Relaxed structures from a DFT study of the gas-phase oxidative addition Rh(EtCp) + Si2H6 → Rh(EtCp)(SiH3)2

They can include metastable forms and fragments. Learned potentials proposed many of the starting structures.

A free molecule (7 C, 15 H, 1 Rh and 2 Si atoms, singlet), relaxed in ωB97X-D3(BJ):
25
pbc="F F F"
Rh 0.881 0.744 0.669
C -1.815 -1.495 -0.555
H -1.175 -1.913 0.236
H -2.603 -0.893 -0.075
H -2.304 -2.336 -1.069
C -0.993 -0.672 -1.541
H -0.184 -1.289 -1.964
H -1.627 -0.368 -2.394
C -0.389 0.586 -0.979
C 0.794 1.245 -1.518
H 1.475 0.815 -2.252
C 0.935 2.469 -0.858
H 1.76 3.172 -0.978
C -0.209 2.66 0.019
H -0.38 3.531 0.653
C -1.046 1.545 -0.095
H -1.991 1.388 0.422
Si 2.079 -1.226 0.398
H 2.797 -1.701 1.621
H 3.147 -1.022 -0.635
H 1.28 -2.384 -0.097
Si 0.028 -0.54 2.377
H -1.425 -0.295 2.625
H 0.773 0.001 3.567
H 0.193 -2.022 2.422

The products' complex (7 C, 15 H, 1 Rh and 2 Si atoms, triplet), relaxed in ωB97X-D3(BJ):
25
pbc="F F F"
Rh 1.071 0.666 0.781
C -1.908 -1.276 -0.966
H -2.772 -0.653 -0.688
H -1.453 -1.652 -0.037
H -2.291 -2.139 -1.531
C -0.896 -0.494 -1.799
H -0.077 -1.157 -2.121
H -1.377 -0.136 -2.726
C -0.301 0.699 -1.101
C -0.901 1.491 -0.079
H -1.871 1.312 0.383
C -0.036 2.595 0.205
H -0.229 3.381 0.936
C 1.121 2.477 -0.612
H 1.961 3.17 -0.645
C 0.969 1.292 -1.399
H 1.674 0.92 -2.143
Si 1.664 -1.594 0.528
H 0.718 -2.679 0.92
H 1.88 -1.783 -0.937
H 2.959 -1.9 1.2
Si 0.201 -0.529 2.593
H -1.179 -1.042 2.381
H 0.956 -1.597 3.307
H 0.119 0.628 3.547
